Relaxed point defects in CaAlSnN3 (Cc)

Each is one defect in a periodic cell, named by the atoms that it adds and removes. Nearby atoms may have rearranged, and its site needn't be the most stable one. Unless it was free, the lattice is the bulk crystal's, which may come from another functional.

N in place of one Ca atom (Al12Ca11N37Sn12, charge +2, atomic moments summing to 0.6 μB), loosely relaxed in r2SCAN:
72
Lattice="10.5197 0 -0.0032 -0.0359 0 -10.6854 5.2419 9.0267 -5.3443" pbc="T T T"
N 7.196 8.266 -14.049
N 13.627 8.028 -13.881
N 10.551 7.834 -13.573
Ca 5.261 7.044 -13.398
Sn 8.675 7.068 -13.29
Al 12.178 6.961 -13.245
N 7.247 3.77 -11.38
N 12.436 6.836 -11.371
N 3.008 3.957 -11.241
N 8.323 7.028 -11.235
N 5.221 1.453 -10.853
N 5.265 7.278 -10.924
Ca 5.249 4.86 -10.736
Ca 10.475 8.032 -10.706
Sn 3.259 1.981 -10.623
Al 6.961 2.088 -10.575
Sn 8.586 5.083 -10.588
Sn 13.933 8.032 -10.556
Al 6.917 8.107 -10.565
Al 12.554 5.274 -10.485
N 10.606 2.879 -10.442
N 10.561 2.19 -9.515
N 7.205 2.322 -8.716
N 12.418 5.307 -8.684
N 7.176 8.307 -8.726
N 2.979 2.159 -8.552
N 10.534 1.561 -8.459
N 8.323 5.16 -8.525
N 13.62 8.119 -8.514
N 5.258 4.684 -8.24
N 10.541 7.775 -8.214
Ca 5.152 1.208 -8.089
Ca 5.254 7.085 -8.039
Al 1.889 0.85 -7.87
Sn 8.357 0.915 -7.922
Al 6.964 3.986 -7.865
Sn 3.352 4.074 -7.857
Ca 10.453 4.309 -7.904
Al 12.222 7.03 -7.858
Sn 8.621 7.155 -7.882
N 1.882 0.778 -6.046
N 7.231 3.765 -6.027
N 12.454 6.745 -6.018
N 8.361 0.948 -5.895
N 3.06 3.947 -5.813
N 8.384 6.952 -5.824
N 5.275 1.371 -5.584
N 10.54 4.286 -5.577
N 5.312 7.245 -5.552
Ca 5.25 4.896 -5.356
Ca 10.537 8.054 -5.392
Ca 10.472 1.946 -5.289
Sn 13.945 7.959 -5.285
Sn 3.354 1.981 -5.214
Al 6.973 2.104 -5.197
Sn 8.65 4.995 -5.22
Al 12.198 5.09 -5.186
Al 6.965 8.089 -5.231
N 7.267 2.272 -3.355
N 12.384 5.259 -3.315
N 3.074 2.098 -3.169
N 8.418 5.092 -3.157
N 10.552 1.681 -3.006
N 5.31 4.681 -2.859
Ca 5.267 1.154 -2.655
Al 7.019 3.946 -2.558
Ca 10.505 3.964 -2.61
Sn 3.376 4.067 -2.616
Al 1.682 0.947 -2.52
Sn 8.695 1.059 -2.479
N 2.024 0.666 -0.732
N 8.218 0.834 -0.502

N in place of one Ca atom (Al12Ca11N37Sn12, charge +4, atomic moments summing to 0.7 μB), loosely relaxed in r2SCAN:
72
Lattice="10.5197 0 -0.0032 -0.0359 0 -10.6854 5.2419 9.0267 -5.3443" pbc="T T T"
N 7.185 8.264 -14.039
N 13.642 8.026 -13.876
N 10.568 7.83 -13.553
Ca 5.253 7.013 -13.373
Sn 8.694 7.082 -13.291
Al 12.198 6.952 -13.238
N 7.216 3.733 -11.403
N 12.463 6.812 -11.369
N 2.95 3.92 -11.269
N 8.403 7.012 -11.205
N 5.197 1.413 -10.887
N 5.302 7.235 -10.906
Ca 5.149 4.817 -10.781
Ca 10.54 8.046 -10.694
Sn 3.285 2.01 -10.591
Al 6.939 2.05 -10.568
Sn 13.964 8.024 -10.564
Al 6.93 8.104 -10.564
Sn 8.265 5.134 -10.502
Al 12.589 5.262 -10.478
N 10.483 3.157 -10.366
N 10.501 2.351 -9.537
N 7.188 2.317 -8.721
N 12.443 5.308 -8.688
N 7.196 8.292 -8.721
N 10.523 1.62 -8.564
N 2.98 2.149 -8.547
N 8.344 5.15 -8.492
N 13.646 8.121 -8.528
N 5.264 4.67 -8.274
N 10.57 7.766 -8.217
Ca 5.158 1.195 -8.059
Ca 5.263 7.062 -8.034
Al 1.877 0.857 -7.882
Sn 8.362 0.919 -7.944
Sn 3.364 4.073 -7.853
Al 12.257 7.03 -7.866
Sn 8.661 7.172 -7.875
Al 6.945 3.963 -7.846
Ca 10.491 4.367 -7.836
N 1.883 0.762 -6.053
N 7.235 3.782 -6.02
N 12.487 6.719 -6.033
N 8.392 0.941 -5.913
N 3.047 3.918 -5.819
N 8.4 7 -5.82
N 5.3 1.373 -5.58
N 10.53 4.294 -5.511
N 5.305 7.234 -5.547
Ca 10.598 8.028 -5.379
Ca 10.475 1.949 -5.276
Ca 5.234 4.875 -5.346
Sn 13.941 7.953 -5.276
Sn 3.373 1.958 -5.228
Al 7.004 2.104 -5.209
Sn 8.638 5.016 -5.21
Al 12.213 5.087 -5.178
Al 6.937 8.012 -5.188
N 7.308 2.28 -3.371
N 12.405 5.262 -3.321
N 3.088 2.062 -3.177
N 8.387 5.122 -3.149
N 10.561 1.68 -2.964
N 5.292 4.653 -2.847
Ca 5.306 1.157 -2.692
Ca 10.495 3.988 -2.714
Al 1.682 0.946 -2.607
Al 7.008 3.945 -2.591
Sn 3.362 4.037 -2.639
Sn 8.693 1.046 -2.472
N 2.016 0.644 -0.75
N 8.203 0.823 -0.502

N in place of one Ca atom (Al12Ca11N37Sn12, charge -2, atomic moments summing to 0.7 μB), loosely relaxed in r2SCAN:
72
Lattice="10.5197 0 -0.0032 -0.0359 0 -10.6854 5.2419 9.0267 -5.3443" pbc="T T T"
N 7.209 8.27 -14.042
N 13.556 8.061 -13.867
N 10.514 7.781 -13.571
Ca 5.214 7.176 -13.365
Sn 8.642 7.025 -13.273
Al 12.164 6.958 -13.221
N 7.181 3.726 -11.361
N 12.389 6.792 -11.351
N 3.183 4.056 -11.205
N 8.337 6.908 -11.21
N 10.673 4.279 -11.045
N 5.262 7.318 -10.872
N 5.105 1.453 -10.761
Ca 5.282 4.922 -10.661
Ca 10.457 8.034 -10.686
Sn 8.64 4.938 -10.608
Al 12.319 5.117 -10.558
Sn 3.074 2.077 -10.544
Al 6.869 2.061 -10.525
Al 6.978 8.048 -10.534
Sn 13.857 7.973 -10.541
N 11.004 3.164 -10.345
N 7.171 2.258 -8.676
N 12.427 5.298 -8.696
N 7.237 8.223 -8.696
N 2.967 2.148 -8.456
N 8.41 5.023 -8.526
N 13.581 8.077 -8.486
N 5.299 4.734 -8.172
N 10.529 7.798 -8.183
Ca 5.14 1.156 -8.092
Ca 10.56 3.785 -8.12
Ca 5.235 7.155 -8.023
Sn 8.578 0.995 -7.903
Al 6.991 3.927 -7.857
Sn 3.359 4.098 -7.872
Sn 8.664 7.009 -7.884
Al 1.695 0.891 -7.821
N 10.499 1.485 -7.798
Al 12.186 6.963 -7.85
N 2.046 0.676 -5.984
N 7.234 3.716 -6.006
N 12.406 6.733 -5.996
N 8.225 0.858 -5.837
N 3.109 3.971 -5.809
N 8.354 6.852 -5.823
N 5.258 1.359 -5.569
N 10.587 4.172 -5.517
N 5.277 7.29 -5.547
Ca 10.469 1.758 -5.415
Ca 5.293 4.932 -5.372
Ca 10.467 8.066 -5.369
Sn 3.369 1.997 -5.202
Al 6.946 2.049 -5.177
Sn 8.71 4.9 -5.231
Al 12.203 5.063 -5.192
Sn 13.882 7.971 -5.243
Al 6.972 8.071 -5.216
N 7.202 2.252 -3.324
N 12.435 5.27 -3.328
N 3.045 2.141 -3.152
N 8.437 5.036 -3.155
N 10.544 1.526 -3.021
N 5.346 4.762 -2.911
Ca 10.576 3.871 -2.736
Sn 3.429 4.113 -2.574
Al 1.711 0.887 -2.524
Sn 8.648 1.027 -2.488
Ca 5.197 1.154 -2.539
Al 7.007 3.941 -2.538
N 2.167 0.57 -0.782
N 8.054 0.785 -0.552

N in place of one Ca atom (Al12Ca11N37Sn12, charge -4, atomic moments summing to 0.7 μB), loosely relaxed in r2SCAN:
72
Lattice="10.5197 0 -0.0032 -0.0359 0 -10.6854 5.2419 9.0267 -5.3443" pbc="T T T"
N 7.173 8.323 -14.018
N 13.631 8.111 -13.888
N 10.583 7.877 -13.557
Ca 5.224 6.965 -13.421
Sn 8.688 7.151 -13.266
Al 12.236 7.017 -13.21
N 7.282 3.777 -11.347
N 12.488 6.877 -11.349
N 8.415 7.011 -11.204
N 3.064 4.063 -11.13
N 5.342 7.227 -10.952
N 10.572 4.511 -10.849
Ca 10.57 8.089 -10.688
N 5.095 1.639 -10.637
Sn 3.041 1.971 -10.554
Ca 5.235 4.811 -10.633
Sn 8.668 5.05 -10.567
Al 6.978 8.061 -10.565
Al 6.894 2.11 -10.52
Al 12.248 5.209 -10.535
Sn 14.006 7.997 -10.535
N 7.282 2.325 -8.689
N 12.499 5.36 -8.669
N 7.258 8.267 -8.733
N 8.38 5.168 -8.496
N 13.748 8.103 -8.497
N 2.992 2.193 -8.403
Ca 10.558 4.001 -8.272
N 10.633 7.862 -8.189
Ca 5.185 1.297 -8.112
N 5.319 4.687 -8.119
Sn 8.669 1.031 -7.922
N 10.544 1.72 -7.947
Sn 8.74 7.141 -7.89
Al 1.689 0.969 -7.83
Al 7.05 3.984 -7.835
Sn 3.359 4.117 -7.809
Al 12.32 7.033 -7.828
Ca 5.343 7.116 -7.763
N 1.99 0.717 -5.983
N 7.366 3.752 -6.005
N 12.585 6.734 -5.998
N 8.342 0.885 -5.861
N 8.437 7.07 -5.823
N 3.063 3.904 -5.741
N 10.597 4.415 -5.688
N 5.339 1.462 -5.541
Ca 10.488 2.036 -5.508
Ca 10.772 8.221 -5.375
Ca 5.285 4.617 -5.252
Sn 14.045 8.042 -5.269
Al 7.091 2.079 -5.156
Sn 8.744 5.066 -5.245
Al 12.246 5.114 -5.174
N 5.325 6.834 -5.192
Sn 3.383 1.936 -5.147
Al 6.858 7.89 -5.133
N 7.377 2.314 -3.328
N 12.434 5.284 -3.288
N 10.588 1.799 -3.238
N 8.409 5.171 -3.171
N 3.124 2.025 -3.061
N 5.316 4.557 -2.775
Al 1.589 0.937 -2.654
Sn 3.359 4.03 -2.482
Al 7.074 3.958 -2.513
Ca 10.52 4.004 -2.514
Sn 8.815 1.049 -2.375
Ca 5.458 1.237 -2.428
N 0.965 0.172 -1.007
N 10.153 0.438 -0.771
N 7.504 0.616 -0.742

N in place of one Al atom (Al11Ca12N37Sn12, charge -2), loosely relaxed in r2SCAN:
72
Lattice="10.5197 0 -0.0032 -0.0359 0 -10.6854 5.2419 9.0267 -5.3443" pbc="T T T"
N 7.125 8.183 -14.002
N 13.587 8.162 -14.026
N 10.531 7.66 -13.604
Al 12.288 7.01 -13.287
Ca 5.138 7.051 -13.348
Sn 8.631 7.048 -13.224
Ca 10.62 4.243 -13.133
N 12.641 7.054 -11.535
N 7.062 3.734 -11.34
N 8.425 0.974 -11.202
N 3.107 3.746 -11.231
N 8.385 6.938 -11.153
N 5.381 1.181 -10.796
N 5.351 7.264 -10.84
Ca 10.626 1.924 -10.663
Ca 10.663 7.804 -10.685
Ca 5.036 4.885 -10.635
Sn 14 8.069 -10.587
Sn 3.451 1.869 -10.549
Al 7.004 2.041 -10.514
N 10.362 4.261 -10.521
Sn 8.404 4.993 -10.493
Al 7.003 8.067 -10.522
N 11.013 5.477 -10.139
N 11.546 5.523 -8.953
N 7.325 2.307 -8.669
N 7.159 8.288 -8.66
N 3.186 1.939 -8.484
N 13.606 8.13 -8.517
N 8.257 5.179 -8.447
N 10.622 1.626 -8.251
N 5.279 4.631 -8.163
Ca 5.238 7.007 -8.069
Ca 5.343 1.043 -8.038
Sn 3.234 4.063 -8.04
N 10.475 7.934 -8.044
Al 1.763 0.863 -7.87
Sn 8.715 1.015 -7.889
Ca 10.282 3.932 -7.938
Al 12.12 7.056 -7.943
Al 6.957 3.951 -7.821
Sn 8.622 7.125 -7.835
N 12.509 6.696 -6.134
N 2.005 0.684 -6.015
N 7.228 3.763 -5.973
N 3.065 3.844 -5.877
N 8.551 1.067 -5.8
N 8.366 6.903 -5.773
N 5.399 1.256 -5.571
N 5.307 7.27 -5.621
N 10.563 4.327 -5.546
Ca 5.183 4.875 -5.454
Ca 10.541 7.872 -5.38
Sn 13.936 7.988 -5.363
Sn 3.477 1.912 -5.287
Ca 10.69 1.991 -5.252
Al 7.048 2.072 -5.195
Al 12.276 5.038 -5.238
Al 6.97 8.023 -5.186
Sn 8.665 4.95 -5.148
N 12.549 5.298 -3.39
N 7.259 2.287 -3.336
N 3.121 2.043 -3.232
N 8.432 5.046 -3.073
N 5.313 4.701 -2.959
N 10.628 1.829 -2.784
Sn 8.72 1.094 -2.567
Ca 5.28 1.188 -2.63
Al 1.765 0.941 -2.505
Sn 3.408 4.005 -2.55
Al 6.973 3.958 -2.527
N 2.028 0.651 -0.664

N in place of one Al atom (Al11Ca12N37Sn12, charge -4), loosely relaxed in r2SCAN:
72
Lattice="10.5197 0 -0.0032 -0.0359 0 -10.6854 5.2419 9.0267 -5.3443" pbc="T T T"
N 7.178 8.275 -14.01
N 13.499 8.152 -13.765
N 10.479 7.717 -13.628
Al 12.121 6.898 -13.306
Ca 5.161 7.223 -13.28
Sn 8.609 7.032 -13.221
N 11.794 6.136 -11.503
N 3.601 3.763 -11.258
N 6.874 3.781 -11.344
N 11.869 4.917 -11.319
N 8.309 1.015 -11.173
N 8.338 6.925 -11.154
N 5.355 1.094 -10.75
N 10.019 3.817 -10.802
N 5.274 7.479 -10.808
Ca 10.514 1.701 -10.646
Sn 3.481 1.917 -10.559
Sn 8.406 4.902 -10.565
Ca 10.566 7.859 -10.59
Sn 13.733 8.025 -10.584
Al 6.917 2.096 -10.504
Ca 5.156 5.121 -10.545
Al 6.991 8.121 -10.523
N 7.251 8.32 -8.677
N 7.182 2.339 -8.637
N 3.137 2.077 -8.5
N 8.284 5.138 -8.482
N 12.472 5.356 -8.48
Ca 10.571 4.118 -8.392
N 13.59 8.236 -8.42
N 10.589 1.655 -8.17
N 5.283 4.837 -8.118
Ca 5.193 7.263 -8.067
N 10.534 7.751 -8.115
Ca 5.286 1.024 -8.049
Al 1.764 0.939 -7.853
Sn 3.365 4.093 -7.935
Sn 8.623 7.059 -7.856
Sn 8.637 1.123 -7.8
Al 6.933 4.011 -7.812
Al 12.269 7.006 -7.804
N 2.06 0.736 -6.015
N 7.125 3.819 -5.955
N 12.488 6.808 -5.941
N 3.143 3.907 -5.841
N 8.301 6.884 -5.801
N 8.484 1.152 -5.728
N 10.562 4.347 -5.653
N 5.376 1.23 -5.564
N 5.267 7.493 -5.579
Ca 10.632 1.99 -5.374
Ca 5.202 5.101 -5.416
Ca 10.472 7.83 -5.359
Al 12.261 5.062 -5.27
Sn 3.497 1.969 -5.237
Al 6.984 2.128 -5.164
Sn 8.668 4.919 -5.189
Al 6.993 8.086 -5.186
Sn 13.856 8.089 -5.179
N 12.523 5.263 -3.441
N 7.155 2.333 -3.301
N 3.176 2.088 -3.192
N 8.394 5.052 -3.106
N 5.303 4.896 -3.033
N 10.628 1.714 -2.886
Ca 5.291 1.077 -2.561
Sn 3.449 4.082 -2.552
Al 1.796 0.969 -2.529
Sn 8.675 1.165 -2.543
Al 6.883 4.023 -2.526
Ca 10.605 4.092 -2.431
N 2.084 0.7 -0.69

N in place of one Al atom (Al11Ca12N37Sn12, charge -6), loosely relaxed in r2SCAN:
72
Lattice="10.5197 0 -0.0032 -0.0359 0 -10.6854 5.2419 9.0267 -5.3443" pbc="T T T"
N 7.071 8.1 -13.982
N 10.391 7.64 -13.906
N 13.464 8.143 -13.945
Al 12.053 6.98 -13.261
Ca 5.046 7.096 -13.291
Sn 8.605 6.994 -13.19
N 12.164 7.669 -11.559
N 11.412 6.348 -11.547
N 3.134 3.659 -11.17
N 6.796 3.753 -11.239
N 8.402 1.056 -11.058
N 10.017 3.79 -11.071
N 8.198 6.83 -11.15
N 5.37 1.06 -10.915
N 5.198 7.363 -10.858
Sn 3.48 1.748 -10.506
Al 6.896 2.045 -10.462
Sn 8.418 4.824 -10.536
Ca 10.24 7.926 -10.51
Al 6.887 8.016 -10.485
Ca 10.548 1.778 -10.402
Ca 4.867 5.013 -10.343
Sn 13.784 7.985 -10.32
Ca 11.873 4.767 -10.079
N 13.448 6.165 -9.139
N 7.154 2.22 -8.594
N 7.153 8.22 -8.626
N 8.109 5.074 -8.517
N 3.258 1.721 -8.441
N 13.551 8.556 -8.245
N 10.589 1.458 -8.059
N 10.538 7.589 -8.127
Ca 5.009 7.013 -8.002
Ca 5.372 0.85 -7.877
N 5.144 4.551 -7.94
Sn 8.57 6.927 -7.869
Al 12.397 7.091 -7.904
Al 1.771 0.755 -7.813
Sn 8.63 1.008 -7.783
Sn 3.082 3.91 -7.837
Al 6.874 3.889 -7.776
N 12.564 6.668 -6.076
N 2.05 0.633 -5.947
N 7.19 3.744 -5.927
N 8.285 6.838 -5.816
N 8.475 1.036 -5.707
N 3.059 3.794 -5.67
N 5.236 7.309 -5.564
Ca 10.638 2.07 -5.518
Ca 10.493 7.727 -5.493
N 5.366 1.284 -5.404
Ca 5.153 4.891 -5.417
Sn 13.869 8.054 -5.285
N 10.565 4.395 -5.199
Al 6.932 7.976 -5.164
Sn 3.446 1.881 -5.121
Al 7.04 2.081 -5.102
Sn 8.635 4.91 -5.114
Al 12.287 5.045 -5.135
N 7.222 2.389 -3.252
N 12.661 5.326 -3.33
N 3.243 1.931 -3.055
N 8.3 5.046 -3.054
N 10.73 1.819 -2.961
N 5.244 4.76 -2.96
Ca 5.454 0.972 -2.64
Ca 10.615 4.27 -2.571
Al 1.757 0.894 -2.472
Sn 3.427 3.959 -2.499
Sn 8.814 1.405 -2.412
Al 6.846 4.013 -2.423
N 1.985 0.612 -0.621

N in place of one Al atom (Al11Ca12N37Sn12, charge -1, atomic moments summing to 0.7 μB), loosely relaxed in r2SCAN:
72
Lattice="10.5197 0 -0.0032 -0.0359 0 -10.6854 5.2419 9.0267 -5.3443" pbc="T T T"
N 7.133 8.217 -14.018
N 13.586 8.181 -13.977
N 10.524 7.629 -13.626
Ca 5.15 7.076 -13.358
Al 12.28 6.997 -13.275
Sn 8.617 7.049 -13.231
N 12.587 6.968 -11.505
N 7.153 3.727 -11.347
N 8.451 0.991 -11.188
N 8.394 6.912 -11.156
N 3.216 3.767 -11.143
N 5.398 1.146 -10.855
N 5.331 7.324 -10.865
Ca 10.646 1.965 -10.654
Ca 5.156 4.944 -10.704
Sn 3.484 1.837 -10.612
Ca 10.643 7.752 -10.634
Sn 13.946 8.051 -10.604
Al 7.003 2.034 -10.527
Sn 8.524 4.964 -10.494
Al 7.008 8.071 -10.542
N 10.596 4.313 -10.403
N 11.168 5.416 -9.802
N 7.228 2.31 -8.667
N 12.06 5.292 -8.714
N 7.193 8.311 -8.688
N 3.136 1.953 -8.552
N 8.201 5.164 -8.464
N 13.607 8.126 -8.519
N 10.587 1.695 -8.212
N 5.152 4.7 -8.241
Sn 3.214 3.977 -8.12
Ca 5.25 7.082 -8.07
N 10.513 7.825 -8.079
Ca 5.308 0.983 -8.026
Al 1.724 0.883 -7.88
Sn 8.67 1.059 -7.892
Al 6.856 3.97 -7.854
Ca 10.278 4.019 -7.888
Al 12.18 7.028 -7.878
Sn 8.617 7.111 -7.856
N 12.545 6.718 -6.08
N 2 0.691 -6.036
N 7.122 3.788 -5.997
N 2.975 3.855 -6.011
N 8.476 1.053 -5.814
N 8.349 6.916 -5.801
N 5.347 1.245 -5.552
N 5.304 7.281 -5.607
N 10.516 4.336 -5.469
Ca 5.096 4.914 -5.412
Ca 10.539 7.841 -5.385
Sn 3.435 1.939 -5.296
Ca 10.633 1.953 -5.306
Sn 13.946 8.02 -5.315
Al 6.998 2.082 -5.205
Sn 8.586 4.961 -5.173
Al 12.252 5.053 -5.244
Al 6.967 8.041 -5.201
N 12.582 5.293 -3.402
N 7.24 2.283 -3.346
N 3.112 2.095 -3.234
N 8.392 5.064 -3.104
N 5.31 4.713 -2.918
N 10.612 1.817 -2.824
Ca 5.275 1.121 -2.695
Ca 10.619 4.223 -2.66
Sn 8.705 1.094 -2.566
Al 1.758 0.962 -2.535
Sn 3.407 4.033 -2.479
Al 6.975 3.952 -2.528
N 2.014 0.67 -0.692

N in place of one Al atom (Al11Ca12N37Sn12, charge -3, atomic moments summing to 0.7 μB), loosely relaxed in r2SCAN:
72
Lattice="10.5197 0 -0.0032 -0.0359 0 -10.6854 5.2419 9.0267 -5.3443" pbc="T T T"
N 7.213 8.278 -14.008
N 13.498 8.163 -13.793
N 10.483 7.748 -13.661
Al 12.11 6.922 -13.361
Ca 5.182 7.243 -13.31
Sn 8.632 7.034 -13.209
N 11.67 6.203 -11.594
N 11.834 5.026 -11.377
N 3.565 3.802 -11.252
N 6.899 3.789 -11.338
N 8.301 0.99 -11.157
N 8.359 6.922 -11.146
N 10.032 3.773 -10.803
N 5.289 7.494 -10.812
N 5.345 1.129 -10.75
Ca 10.518 1.662 -10.654
Sn 3.472 1.949 -10.56
Sn 8.444 4.894 -10.563
Ca 5.172 5.125 -10.559
Sn 13.766 8.008 -10.574
Al 6.922 2.101 -10.501
Ca 10.526 7.917 -10.535
Al 7.007 8.119 -10.523
N 7.275 8.318 -8.679
N 7.184 2.334 -8.633
N 3.114 2.104 -8.504
N 8.299 5.122 -8.483
N 12.432 5.341 -8.501
Ca 10.556 4.068 -8.367
N 13.584 8.205 -8.419
N 10.578 1.609 -8.168
N 5.285 4.842 -8.123
Ca 5.216 7.277 -8.056
N 10.533 7.765 -8.104
Ca 5.262 1.046 -8.048
Al 1.772 0.937 -7.851
Sn 3.359 4.116 -7.938
Sn 8.633 7.043 -7.856
Sn 8.625 1.119 -7.805
Al 6.936 4.009 -7.809
Al 12.252 6.988 -7.797
N 2.073 0.736 -6.015
N 7.141 3.81 -5.951
N 12.469 6.793 -5.933
N 3.146 3.92 -5.846
N 8.291 6.868 -5.806
N 8.448 1.101 -5.743
N 10.567 4.295 -5.602
N 5.366 1.248 -5.549
N 5.264 7.508 -5.535
Ca 10.612 1.925 -5.362
Ca 5.216 5.097 -5.413
Ca 10.453 7.86 -5.377
Al 12.256 5.047 -5.253
Sn 3.487 1.985 -5.234
Al 6.985 2.122 -5.159
Sn 8.679 4.912 -5.184
Al 7.008 8.087 -5.177
Sn 13.843 8.068 -5.189
N 12.541 5.267 -3.424
N 7.182 2.331 -3.294
N 3.166 2.107 -3.19
N 8.419 5.056 -3.1
N 5.325 4.897 -3.032
N 10.623 1.675 -2.863
Ca 5.287 1.104 -2.556
Sn 3.476 4.092 -2.552
Al 1.81 0.962 -2.525
Sn 8.669 1.134 -2.53
Al 6.906 4.027 -2.52
Ca 10.597 4.046 -2.459
N 2.105 0.695 -0.688

N in place of one Al atom (Al11Ca12N37Sn12, charge -5, atomic moments summing to 0.6 μB), loosely relaxed in r2SCAN:
72
Lattice="10.5197 0 -0.0032 -0.0359 0 -10.6854 5.2419 9.0267 -5.3443" pbc="T T T"
N 7.107 8.153 -13.994
N 13.477 8.124 -13.88
N 10.399 7.711 -13.823
Ca 5.088 7.114 -13.29
Sn 8.604 6.999 -13.187
Al 12.039 6.972 -13.208
N 11.364 6.278 -11.503
N 12.196 7.54 -11.465
N 6.836 3.749 -11.257
N 3.151 3.723 -11.177
N 8.171 6.825 -11.158
N 8.342 0.982 -11.112
N 10.011 3.713 -11.102
N 5.334 1.103 -10.888
N 5.185 7.329 -10.808
Sn 8.465 4.819 -10.556
Sn 3.443 1.804 -10.543
Al 6.902 2.044 -10.485
Ca 10.224 7.944 -10.532
Al 6.885 8.025 -10.479
Ca 10.49 1.695 -10.441
Ca 4.969 4.971 -10.4
Sn 13.815 8.043 -10.353
Ca 11.822 4.696 -10.077
N 13.374 5.905 -8.835
N 7.182 2.218 -8.621
N 7.165 8.211 -8.631
N 3.175 1.88 -8.478
N 8.224 5.055 -8.523
N 13.547 8.448 -8.32
N 10.573 1.473 -8.074
N 10.533 7.633 -8.121
N 5.266 4.576 -7.978
Ca 5.025 7.009 -7.989
Ca 5.31 0.957 -7.942
Sn 8.59 6.93 -7.873
Al 1.754 0.807 -7.825
Sn 8.625 1.01 -7.794
Al 6.97 3.887 -7.792
Sn 3.246 4.023 -7.834
Al 12.34 7.069 -7.835
N 2.046 0.648 -5.962
N 12.479 6.725 -5.999
N 7.24 3.725 -5.941
N 8.274 6.833 -5.819
N 8.45 1.017 -5.72
N 3.084 3.879 -5.71
N 5.342 1.308 -5.462
Ca 10.609 2.06 -5.525
N 5.229 7.316 -5.546
Ca 5.239 4.902 -5.39
Ca 10.446 7.792 -5.433
Sn 3.431 1.931 -5.157
N 10.58 4.367 -5.2
Al 6.937 7.992 -5.173
Sn 13.85 8.02 -5.22
Al 7.02 2.075 -5.116
Sn 8.663 4.911 -5.124
Al 12.27 5.078 -5.116
N 7.208 2.353 -3.262
N 12.636 5.334 -3.311
N 3.201 1.981 -3.095
N 8.312 5.051 -3.069
N 10.691 1.753 -3.003
N 5.266 4.771 -2.953
Ca 5.389 1.002 -2.63
Ca 10.611 4.204 -2.583
Al 1.746 0.891 -2.501
Sn 8.785 1.325 -2.451
Sn 3.431 3.997 -2.503
Al 6.872 3.998 -2.438
N 1.984 0.627 -0.647

N in place of one Sn atom (Al12Ca12N37Sn11, charge +1), loosely relaxed in r2SCAN:
72
Lattice="10.5197 0 -0.0032 -0.0359 0 -10.6854 5.2419 9.0267 -5.3443" pbc="T T T"
N 7.258 8.308 -14.068
N 13.633 8.084 -13.812
N 10.546 7.661 -13.589
Ca 5.289 7.108 -13.376
N 5.346 4.686 -13.315
Al 12.234 6.955 -13.227
Sn 8.622 7.086 -13.082
N 12.472 6.762 -11.352
N 8.354 0.91 -11.154
N 2.992 3.892 -11.164
N 7.484 3.814 -11.084
N 8.384 7.18 -11.068
N 5.297 1.346 -10.971
N 5.269 7.343 -10.92
Ca 10.495 1.896 -10.723
N 9.777 4.294 -10.714
Ca 5.413 4.999 -10.673
Ca 10.513 7.937 -10.692
Sn 13.919 8.026 -10.566
Al 6.932 8.183 -10.578
Sn 3.387 1.94 -10.545
Al 6.971 1.98 -10.469
Al 12.526 5.219 -10.428
N 8.543 4.324 -10.304
N 8.222 4.806 -9.021
N 7.115 8.323 -8.701
N 7.112 2.127 -8.63
N 12.451 5.263 -8.626
N 3.101 2.095 -8.493
N 13.594 8.114 -8.498
N 10.53 1.76 -8.291
N 5.278 4.725 -8.214
Sn 8.601 7 -8.242
N 10.524 7.68 -8.245
Ca 5.189 0.984 -7.952
Ca 10.428 4.127 -8.041
Ca 5.234 7.106 -7.962
Al 1.689 0.969 -7.891
Sn 8.661 1.03 -7.878
Al 6.893 3.836 -7.94
Sn 3.398 4.033 -7.838
Al 12.216 6.971 -7.842
N 7.283 3.74 -6.094
N 8.255 6.86 -6.111
N 1.847 0.872 -6.017
N 12.438 6.788 -5.989
N 8.368 0.944 -5.814
N 3.138 3.973 -5.782
N 10.558 4.363 -5.562
N 5.306 1.335 -5.485
N 5.286 7.279 -5.497
Ca 10.397 7.905 -5.426
Ca 10.481 2.016 -5.287
Ca 5.325 4.902 -5.311
Sn 3.369 1.974 -5.216
Al 7.004 2.096 -5.188
Sn 8.648 5.021 -5.247
Al 12.244 5.098 -5.177
Sn 13.902 7.965 -5.191
Al 6.995 8.053 -5.246
N 7.28 2.327 -3.3
N 12.509 5.258 -3.312
N 8.354 5.161 -3.182
N 3.128 2.084 -3.146
N 10.58 1.806 -2.775
Ca 5.288 1.098 -2.728
Ca 10.465 4.213 -2.606
Al 1.739 0.963 -2.504
Sn 8.687 1.049 -2.53
Sn 3.43 4.04 -2.526
Al 7.115 3.985 -2.441
N 1.984 0.734 -0.656
